Relaxed structures: Im-3m Ta(110) on F-43m AlAs(110)

6 cells of Ta(110) on 2 of AlAs(110), with [1-1-1] along [001]; the film is strained by −0.7% and −0.7% in the plane and +0.8% along its normal. The learned potential PET-MAD placed the film on the substrate, for up to three pairs of terminations. DFT then relaxed up to 6 Å on each side of the interface, with the rest of the substrate held and the rest of the film rigid, and the same atoms of each slab alone.

The strained slab of Im-3m Ta(110) alone (Ta30), relaxed in r2SCAN+rVV10:
30
Lattice="0 5.6672 0 -8.0146 0 0 0 0 22.4" pbc="T T F"
Ta -5.16 0.147 6.628
Ta -7.831 1.091 6.628
Ta -2.488 2.036 6.628
Ta -5.16 2.98 6.628
Ta -7.831 3.925 6.628
Ta -2.488 4.869 6.628
Ta -1.152 0.147 8.871
Ta -3.824 1.091 8.871
Ta -6.495 2.036 8.871
Ta -1.153 2.98 8.871
Ta -3.824 3.925 8.871
Ta -6.495 4.869 8.871
Ta -5.16 0.147 11.202
Ta -7.831 1.091 11.202
Ta -2.488 2.036 11.202
Ta -5.16 2.98 11.202
Ta -7.831 3.925 11.202
Ta -2.488 4.869 11.202
Ta -1.153 0.147 13.579
Ta -3.825 1.092 13.579
Ta -6.496 2.036 13.579
Ta -1.153 2.981 13.579
Ta -3.825 3.925 13.579
Ta -6.496 4.87 13.579
Ta -5.161 0.144 15.803
Ta -7.832 1.089 15.803
Ta -2.489 2.033 15.803
Ta -5.161 2.978 15.803
Ta -7.832 3.922 15.803
Ta -2.489 4.867 15.803
